Relaxed structures from a DFT study of a vacancy of Mo in free-standing monolayer 2H-MoTe2

They can include metastable forms and reference structures, such as a clean host or a free molecule. Learned potentials proposed many of the starting structures, and made any amorphous part.

A slab (Mo35Te72, charge -2), relaxed in HSE06:
107
Lattice="21.0747 0 0 -10.5374 18.2512 0 0 0 20" pbc="T T F"
Te 3.535 2.041 8.193
Te 7.027 2.003 8.236
Te 10.537 2.021 8.21
Te 14.048 2.004 8.237
Te 17.539 2.041 8.194
Te -1.752 5.107 8.165
Te 1.752 5.107 8.165
Te 5.251 5.081 8.234
Te 8.777 5.065 8.219
Te 12.298 5.065 8.219
Te 15.823 5.081 8.235
Te -3.509 8.13 8.206
Te 0 8.109 8.242
Te 3.509 8.13 8.205
Te 7.021 8.111 8.21
Te 10.537 8.114 8.218
Te 14.054 8.111 8.211
Te -5.248 11.142 8.204
Te 5.248 11.142 8.204
Te -1.747 11.156 8.203
Te 1.747 11.156 8.203
Te 8.76 11.159 8.236
Te 12.315 11.159 8.236
Te -6.987 14.175 8.161
Te -3.513 14.193 8.243
Te 0 14.183 8.203
Te 3.513 14.193 8.243
Te 6.987 14.175 8.161
Te 10.537 14.164 8.191
Te -5.233 17.211 8.161
Te -1.738 17.221 8.204
Te 1.738 17.221 8.204
Te 5.233 17.211 8.161
Te 0 1.931 8.523
Te -8.863 17.284 8.537
Te 8.863 17.284 8.537
Mo 3.72 0.046 10
Mo 17.355 0.046 10
Mo 5.261 3.038 10
Mo 8.792 3.033 10
Mo 12.282 3.033 10
Mo 15.813 3.038 10.001
Mo 1.894 3.188 10.001
Mo 19.18 3.188 10.001
Mo 0 6.047 10.001
Mo -3.468 6.129 10.001
Mo 3.468 6.129 10.001
Mo 7.025 6.094 10
Mo 10.537 6.081 10
Mo 14.05 6.094 10
Mo -5.264 9.126 10
Mo -1.77 9.147 10.001
Mo 1.77 9.147 10.001
Mo 5.264 9.126 10
Mo 8.77 9.116 10
Mo 12.304 9.116 10
Mo -3.499 12.139 10
Mo 3.499 12.139 10
Mo -6.958 12.181 10
Mo 0 12.166 10
Mo 6.958 12.181 10
Mo 10.537 12.173 10
Mo 8.721 15.005 10
Mo 12.354 15.005 10
Mo -5.302 15.227 10
Mo -1.727 15.208 10
Mo 1.727 15.208 10
Mo 5.302 15.227 10
Mo -3.493 18.183 10
Mo 0 18.244 10
Mo 3.493 18.183 10
Te 0 1.93 11.478
Te -8.863 17.283 11.463
Te 8.863 17.284 11.463
Te 3.535 2.041 11.808
Te 7.027 2.003 11.764
Te 10.537 2.021 11.79
Te 14.047 2.003 11.765
Te 17.539 2.041 11.808
Te -1.753 5.108 11.837
Te 1.753 5.108 11.837
Te 5.252 5.081 11.766
Te 8.777 5.065 11.782
Te 12.298 5.065 11.782
Te 15.823 5.081 11.767
Te -3.509 8.131 11.796
Te 0 8.11 11.76
Te 3.509 8.131 11.795
Te 7.021 8.111 11.79
Te 10.537 8.114 11.782
Te 14.054 8.111 11.79
Te -5.248 11.143 11.796
Te 5.248 11.142 11.796
Te -1.747 11.156 11.797
Te 1.747 11.156 11.797
Te 8.76 11.16 11.764
Te 12.314 11.16 11.764
Te -6.987 14.175 11.838
Te -3.513 14.193 11.757
Te 0 14.183 11.798
Te 3.513 14.193 11.757
Te 6.987 14.175 11.838
Te 10.537 14.164 11.808
Te -5.233 17.211 11.839
Te -1.738 17.221 11.796
Te 1.738 17.221 11.796
Te 5.233 17.211 11.839

A slab (Mo35Te72, charge +1, net moment 3 μB), relaxed in rev-vdW-DF2:
107
Lattice="21.2289 0 0 -10.6145 18.3848 0 0 0 20" pbc="T T F"
Te -1.766 5.155 8.126
Te 1.766 5.154 8.125
Te -7.035 14.282 8.127
Te 7.034 14.28 8.124
Te -5.269 17.336 8.126
Te 5.268 17.338 8.124
Te 3.554 2.05 8.172
Te 7.082 2.032 8.201
Te 10.614 2.045 8.178
Te 14.146 2.035 8.201
Te 17.674 2.054 8.171
Te 5.302 5.114 8.2
Te 8.844 5.106 8.192
Te 12.384 5.108 8.192
Te 15.926 5.118 8.201
Te -3.545 8.181 8.189
Te 0 8.172 8.215
Te 3.544 8.178 8.188
Te 7.078 8.169 8.178
Te 10.613 8.173 8.192
Te 14.149 8.172 8.179
Te -5.304 11.229 8.189
Te -1.764 11.237 8.181
Te 1.765 11.236 8.18
Te 5.302 11.226 8.188
Te 8.834 11.236 8.201
Te 12.392 11.237 8.201
Te -3.536 14.298 8.215
Te 0.001 14.293 8.181
Te 3.538 14.298 8.216
Te 10.614 14.285 8.171
Te -1.759 17.362 8.189
Te 1.759 17.363 8.188
Te 0.001 1.987 8.47
Te -8.897 17.395 8.468
Te 8.893 17.395 8.473
Mo 3.74 0.025 10.001
Mo 10.615 0.013 10
Mo 17.482 0.03 10
Mo 5.305 3.062 10.001
Mo 8.855 3.057 10.001
Mo 12.373 3.059 10
Mo 15.923 3.065 10
Mo 1.896 3.229 10
Mo 19.334 3.229 10
Mo -3.503 6.139 10.001
Mo 0.001 6.08 10.001
Mo 3.503 6.135 10
Mo 7.075 6.139 10
Mo 10.614 6.129 10.001
Mo 14.152 6.143 10.001
Mo -1.785 9.207 10.001
Mo 1.785 9.206 10
Mo 5.319 9.185 10
Mo 8.834 9.188 10
Mo 12.392 9.189 10.001
Mo 15.908 9.188 10.001
Mo -3.533 12.236 10.001
Mo 3.534 12.234 10.001
Mo -7.053 12.285 10.001
Mo 0.001 12.255 10.001
Mo 7.05 12.285 10
Mo 10.613 12.262 10
Mo 8.765 15.13 10
Mo 12.461 15.136 10
Mo -5.347 15.344 10.001
Mo -1.747 15.325 10.001
Mo 1.748 15.327 10.001
Mo 5.35 15.346 10
Mo -3.548 18.348 10.001
Mo 3.548 18.349 10
Te 0 1.987 11.53
Te -8.897 17.395 11.534
Te 8.893 17.395 11.527
Te 3.553 2.05 11.829
Te 7.082 2.032 11.8
Te 10.614 2.045 11.823
Te 14.147 2.035 11.8
Te 17.675 2.055 11.83
Te 5.303 5.114 11.801
Te 8.844 5.106 11.809
Te 12.384 5.108 11.809
Te 15.926 5.118 11.8
Te -3.545 8.181 11.813
Te 0 8.171 11.787
Te 3.544 8.178 11.813
Te 7.078 8.169 11.822
Te 10.613 8.173 11.81
Te 14.148 8.172 11.823
Te -5.304 11.229 11.813
Te -1.764 11.237 11.821
Te 1.765 11.236 11.821
Te 5.303 11.226 11.813
Te 8.834 11.237 11.799
Te 12.392 11.238 11.801
Te -3.536 14.298 11.787
Te 0.001 14.293 11.821
Te 3.538 14.298 11.785
Te 10.615 14.285 11.83
Te -1.759 17.362 11.813
Te 1.759 17.363 11.813
Te -1.766 5.155 11.875
Te 1.766 5.154 11.876
Te -7.035 14.282 11.875
Te 7.033 14.28 11.876
Te -5.269 17.336 11.876
Te 5.268 17.337 11.876

A slab (Mo35Te72, net moment 4 μB), relaxed in rev-vdW-DF2:
107
Lattice="21.2289 0 0 -10.6145 18.3848 0 0 0 20" pbc="T T F"
Te 1.774 5.148 8.13
Te -5.268 17.345 8.129
Te 7.089 2.039 8.198
Te 10.623 2.045 8.184
Te 14.157 2.034 8.198
Te 17.699 2.024 8.184
Te 3.562 2.055 8.187
Te -1.749 5.114 8.154
Te 5.311 5.12 8.198
Te 8.852 5.111 8.193
Te 12.393 5.108 8.192
Te 15.937 5.103 8.2
Te -3.539 8.169 8.19
Te -0.002 8.166 8.208
Te 3.542 8.177 8.19
Te 7.083 8.177 8.184
Te 10.621 8.179 8.192
Te 14.155 8.172 8.185
Te -5.309 11.235 8.19
Te -1.771 11.233 8.183
Te 1.759 11.232 8.183
Te 5.296 11.227 8.186
Te 8.841 11.243 8.198
Te 12.389 11.25 8.2
Te -7.06 14.313 8.154
Te -3.542 14.298 8.208
Te -0.007 14.291 8.183
Te 3.521 14.289 8.201
Te 7.031 14.276 8.153
Te 10.604 14.315 8.183
Te 5.264 17.335 8.153
Te -1.761 17.363 8.19
Te 1.756 17.357 8.186
Te 8.806 17.341 8.297
Te 0.053 1.953 8.393
Te -8.898 17.456 8.397
Mo 3.72 0.011 10
Mo 10.616 0.007 10
Mo 5.323 3.073 10
Mo 8.862 3.061 10
Mo 12.386 3.062 10
Mo 15.935 3.052 10
Mo 19.408 3.139 10
Mo 1.869 3.213 10
Mo -3.503 6.126 10
Mo 0.015 6.091 10
Mo 3.515 6.136 10
Mo 7.082 6.143 10
Mo 10.624 6.134 10
Mo 14.163 6.135 10
Mo -1.781 9.199 10
Mo 1.777 9.2 10
Mo 5.315 9.19 10
Mo 8.845 9.195 10
Mo 12.394 9.197 10
Mo 15.918 9.19 10
Mo -3.537 12.241 10
Mo 3.525 12.237 10
Mo -7.061 12.288 10
Mo -0.006 12.252 10
Mo 7.049 12.26 10
Mo 10.611 12.275 10
Mo 8.77 15.213 10
Mo 12.422 15.238 10
Mo -1.758 15.323 10
Mo 1.747 15.318 10
Mo 5.306 15.32 10
Mo -5.33 15.351 10
Mo -3.543 18.36 10
Mo 3.527 18.359 10
Mo 6.944 18.372 10
Te 0.053 1.952 11.606
Te -8.898 17.457 11.604
Te 8.805 17.341 11.704
Te 7.09 2.039 11.802
Te 10.623 2.045 11.816
Te 14.157 2.034 11.802
Te 17.699 2.025 11.816
Te 3.562 2.055 11.813
Te -1.749 5.114 11.846
Te 5.311 5.12 11.802
Te 8.852 5.111 11.806
Te 12.393 5.108 11.808
Te 15.937 5.103 11.8
Te -3.539 8.169 11.81
Te -0.002 8.166 11.792
Te 3.542 8.177 11.81
Te 7.083 8.177 11.816
Te 10.621 8.178 11.808
Te 14.155 8.172 11.815
Te -5.309 11.235 11.81
Te -1.771 11.233 11.817
Te 1.759 11.232 11.816
Te 5.296 11.227 11.814
Te 8.841 11.243 11.802
Te 12.389 11.25 11.8
Te -7.06 14.313 11.846
Te -3.542 14.298 11.792
Te -0.007 14.291 11.816
Te 3.521 14.289 11.798
Te 7.031 14.275 11.847
Te 10.604 14.315 11.817
Te 5.263 17.335 11.847
Te -1.761 17.363 11.81
Te 1.756 17.357 11.814
Te 1.774 5.148 11.87
Te -5.268 17.345 11.871

A slab (Mo35Te72, charge -1, net moment 1 μB), relaxed in r2SCAN+rVV10:
107
Lattice="21.2375 0 0 -10.6187 18.3922 0 0 0 20" pbc="T T F"
Te -1.765 5.162 8.139
Te 1.765 5.162 8.139
Te -7.009 14.271 8.119
Te 7.008 14.27 8.118
Te 3.558 2.045 8.189
Te 7.082 2.026 8.217
Te 10.619 2.039 8.205
Te 14.155 2.026 8.217
Te 17.679 2.045 8.188
Te 5.293 5.116 8.232
Te 8.846 5.104 8.207
Te 12.392 5.104 8.207
Te 15.945 5.117 8.231
Te -3.54 8.191 8.195
Te 0 8.178 8.238
Te 3.54 8.191 8.195
Te 7.079 8.173 8.198
Te 10.619 8.178 8.218
Te 14.159 8.173 8.198
Te -5.299 11.229 8.213
Te -1.763 11.242 8.193
Te 1.763 11.242 8.193
Te 5.299 11.229 8.213
Te 8.837 11.246 8.212
Te 12.4 11.246 8.212
Te -3.525 14.299 8.221
Te 0 14.294 8.201
Te 3.525 14.299 8.22
Te -5.278 17.336 8.17
Te 5.277 17.335 8.169
Te -1.757 17.361 8.198
Te 1.757 17.361 8.198
Te 10.619 14.321 8.253
Te -8.924 17.385 8.465
Te 8.923 17.385 8.462
Te 0 1.947 8.559
Mo 3.698 0.017 10.001
Mo 17.54 0.017 9.999
Mo 5.309 3.05 10
Mo 15.929 3.05 10
Mo 8.853 3.059 10
Mo 12.384 3.059 10
Mo 1.914 3.249 9.999
Mo 19.323 3.249 10
Mo 0 6.088 10
Mo 7.085 6.144 10
Mo 10.619 6.122 10
Mo 14.153 6.144 10
Mo -3.488 6.171 10
Mo 3.488 6.171 10
Mo -1.793 9.22 10
Mo 1.793 9.22 10
Mo 5.311 9.183 10
Mo 8.831 9.2 10
Mo 12.407 9.2 10
Mo 15.927 9.183 10
Mo -3.52 12.246 10
Mo 3.52 12.246 10
Mo 10.619 12.239 10
Mo -7.053 12.287 10
Mo 0 12.253 10
Mo 7.053 12.287 10
Mo -8.668 15.164 10.001
Mo 8.668 15.164 9.999
Mo -5.326 15.309 10
Mo -1.748 15.328 10
Mo 1.748 15.328 10
Mo 5.326 15.309 10
Mo -3.526 18.347 10
Mo 3.526 18.347 10
Mo 0 18.385 10
Te 0 1.946 11.44
Te -8.924 17.385 11.537
Te 8.924 17.385 11.535
Te 10.618 14.321 11.747
Te 3.558 2.046 11.811
Te 7.082 2.026 11.782
Te 10.619 2.039 11.794
Te 14.155 2.026 11.782
Te 17.679 2.045 11.811
Te 5.293 5.117 11.768
Te 8.846 5.104 11.792
Te 12.392 5.104 11.792
Te 15.945 5.116 11.768
Te -3.54 8.191 11.805
Te 0 8.178 11.761
Te 3.54 8.191 11.805
Te 7.078 8.173 11.802
Te 10.619 8.178 11.782
Te 14.159 8.172 11.802
Te -5.299 11.229 11.787
Te -1.763 11.242 11.807
Te 1.763 11.242 11.807
Te 5.299 11.229 11.787
Te 8.837 11.246 11.788
Te 12.4 11.246 11.788
Te -3.525 14.299 11.779
Te 0 14.294 11.799
Te 3.525 14.299 11.779
Te -5.278 17.336 11.831
Te 5.278 17.336 11.83
Te -1.757 17.361 11.802
Te 1.757 17.361 11.801
Te -1.764 5.161 11.861
Te 1.764 5.161 11.86
Te -7.008 14.27 11.882
Te 7.008 14.271 11.881

A slab (Mo35Te72, charge -1, net moment 1 μB), relaxed in rev-vdW-DF2:
107
Lattice="21.2289 0 0 -10.6145 18.3848 0 0 0 20" pbc="T T F"
Te -1.765 5.13 8.142
Te 1.765 5.13 8.142
Te -7.016 14.278 8.106
Te 7.016 14.278 8.106
Te -5.278 17.339 8.148
Te 5.278 17.339 8.148
Te 7.08 2.027 8.209
Te 10.614 2.04 8.189
Te 14.149 2.027 8.209
Te 3.567 2.058 8.153
Te 17.662 2.058 8.154
Te 5.297 5.119 8.212
Te 8.844 5.107 8.192
Te 12.385 5.107 8.192
Te 15.932 5.119 8.212
Te -3.536 8.182 8.181
Te 0 8.163 8.221
Te 3.536 8.182 8.182
Te 7.075 8.175 8.184
Te 10.614 8.181 8.201
Te 14.154 8.175 8.184
Te -5.296 11.229 8.195
Te -1.762 11.235 8.18
Te 1.762 11.235 8.18
Te 5.296 11.228 8.195
Te 8.833 11.25 8.202
Te 12.396 11.25 8.202
Te -3.53 14.299 8.214
Te 0 14.288 8.183
Te 3.53 14.299 8.214
Te 10.614 14.317 8.216
Te -1.755 17.355 8.181
Te 1.755 17.355 8.181
Te 0 1.924 8.499
Te -8.904 17.396 8.474
Te 8.904 17.396 8.474
Mo 3.724 0.067 10
Mo 17.505 0.067 10
Mo 5.299 3.057 10
Mo 8.855 3.062 10
Mo 12.374 3.062 10
Mo 15.93 3.057 10
Mo 1.915 3.183 10
Mo 19.314 3.183 10
Mo 0 6.076 10
Mo 7.083 6.144 10
Mo 10.614 6.128 10
Mo 14.145 6.144 10
Mo -3.494 6.16 10
Mo 3.494 6.16 10
Mo -1.787 9.21 10
Mo 1.787 9.21 10
Mo 5.305 9.184 10
Mo 8.829 9.201 10
Mo 12.399 9.201 10
Mo 15.923 9.184 10
Mo -3.522 12.239 10
Mo 3.522 12.239 10
Mo -7.042 12.294 10
Mo 0 12.25 10
Mo 7.042 12.294 10
Mo 10.614 12.258 10
Mo -8.695 15.148 10
Mo 8.695 15.148 10
Mo -5.341 15.321 10
Mo -1.743 15.325 10
Mo 1.743 15.325 10
Mo 5.341 15.321 10
Mo -3.524 18.332 10
Mo 3.525 18.332 10
Mo 0 18.379 10
Te 0 1.924 11.5
Te -8.904 17.396 11.526
Te 8.904 17.396 11.526
Te 7.08 2.027 11.791
Te 10.614 2.04 11.811
Te 14.149 2.027 11.791
Te 3.567 2.058 11.846
Te 17.662 2.058 11.846
Te 5.297 5.119 11.788
Te 8.844 5.107 11.808
Te 12.385 5.107 11.808
Te 15.932 5.119 11.788
Te -3.536 8.182 11.818
Te 0 8.163 11.779
Te 3.536 8.182 11.818
Te 7.075 8.175 11.816
Te 10.614 8.181 11.799
Te 14.154 8.175 11.816
Te -5.296 11.229 11.805
Te -1.762 11.235 11.82
Te 1.762 11.235 11.82
Te 5.296 11.228 11.805
Te 8.833 11.25 11.798
Te 12.396 11.25 11.798
Te -3.53 14.299 11.786
Te 0 14.288 11.817
Te 3.53 14.299 11.786
Te 10.614 14.317 11.784
Te -1.755 17.355 11.819
Te 1.755 17.355 11.819
Te -1.765 5.13 11.858
Te 1.765 5.13 11.858
Te -7.016 14.278 11.894
Te 7.016 14.278 11.894
Te -5.278 17.339 11.852
Te 5.278 17.339 11.852

A slab (Mo35Te72, charge -2, net moment 2 μB), relaxed in rev-vdW-DF2:
107
Lattice="21.2289 0 0 -10.6145 18.3848 0 0 0 20" pbc="T T F"
Te 8.651 17.246 8.078
Te 7.096 2.039 8.249
Te 10.632 2.04 8.225
Te 14.176 2.025 8.222
Te 17.753 2.012 8.242
Te 3.587 2.071 8.214
Te -1.729 5.099 8.203
Te 1.773 5.098 8.226
Te 5.315 5.125 8.249
Te 8.863 5.116 8.226
Te 12.41 5.109 8.234
Te 15.96 5.096 8.244
Te -3.531 8.16 8.247
Te 3.531 8.172 8.221
Te 7.084 8.185 8.226
Te 10.631 8.19 8.234
Te 14.166 8.177 8.229
Te -5.313 11.245 8.246
Te -1.783 11.226 8.227
Te 1.741 11.22 8.222
Te 5.279 11.219 8.214
Te 8.842 11.26 8.222
Te 12.393 11.27 8.245
Te -7.064 14.335 8.201
Te -0.026 14.281 8.221
Te 3.492 14.271 8.211
Te 7.003 14.257 8.154
Te 10.616 14.361 8.24
Te 1.743 17.345 8.214
Te 5.234 17.318 8.153
Te -5.315 17.37 8.223
Te -1.772 17.355 8.219
Te 0 8.152 8.26
Te -3.555 14.307 8.259
Te 0.064 1.841 8.509
Te -8.997 17.515 8.506
Mo 15.946 3.039 10.029
Mo 8.878 3.074 10.035
Mo 12.408 3.054 10.03
Mo 7.102 6.149 10.036
Mo 10.633 6.137 10.034
Mo 14.18 6.137 10.04
Mo 3.522 6.16 10.045
Mo -5.308 9.191 10.047
Mo -1.774 9.2 10.049
Mo 1.778 9.195 10.043
Mo 5.296 9.189 10.032
Mo 8.85 9.215 10.03
Mo 12.406 9.208 10.04
Mo -3.534 12.247 10.048
Mo -0.02 12.245 10.039
Mo 3.508 12.236 10.026
Mo 7.032 12.246 10.024
Mo -7.063 12.312 10.05
Mo 10.605 12.286 10.029
Mo 8.712 15.228 9.988
Mo -1.762 15.326 10.041
Mo 1.737 15.303 10.026
Mo 5.267 15.296 10
Mo 3.509 18.349 10.023
Mo 6.935 18.309 9.984
Mo -3.52 18.353 10.043
Mo -0.008 18.375 10.032
Mo 3.678 0.105 10.078
Mo -1.75 3.142 10.057
Mo 1.932 3.134 10.08
Mo 5.331 3.077 10.05
Mo -3.482 6.111 10.05
Mo 0.004 6.092 10.06
Mo -8.773 15.292 10.053
Mo -5.339 15.341 10.057
Te 8.853 17.362 11.62
Te 0.1 1.959 11.749
Te -8.88 17.496 11.734
Te 7.111 2.041 11.835
Te 10.638 2.039 11.838
Te 14.175 2.018 11.831
Te 17.733 1.973 11.803
Te 5.325 5.136 11.836
Te 8.865 5.116 11.843
Te 12.406 5.103 11.835
Te 15.953 5.08 11.836
Te 0.004 8.164 11.842
Te 7.086 8.191 11.839
Te 10.624 8.189 11.835
Te 1.753 11.232 11.85
Te 5.284 11.229 11.84
Te 8.836 11.263 11.831
Te 12.378 11.272 11.835
Te -3.544 14.306 11.839
Te -0.011 14.287 11.849
Te 3.51 14.282 11.824
Te 7.01 14.275 11.847
Te 10.577 14.364 11.805
Te 1.753 17.345 11.839
Te 5.258 17.316 11.846
Te 3.62 2.088 11.922
Te -1.735 5.095 11.915
Te 1.79 5.128 11.898
Te -3.534 8.161 11.851
Te 3.54 8.183 11.859
Te 14.159 8.173 11.856
Te -5.313 11.243 11.851
Te -1.775 11.232 11.864
Te -7.072 14.335 11.912
Te -5.281 17.369 11.895
Te -1.758 17.358 11.857
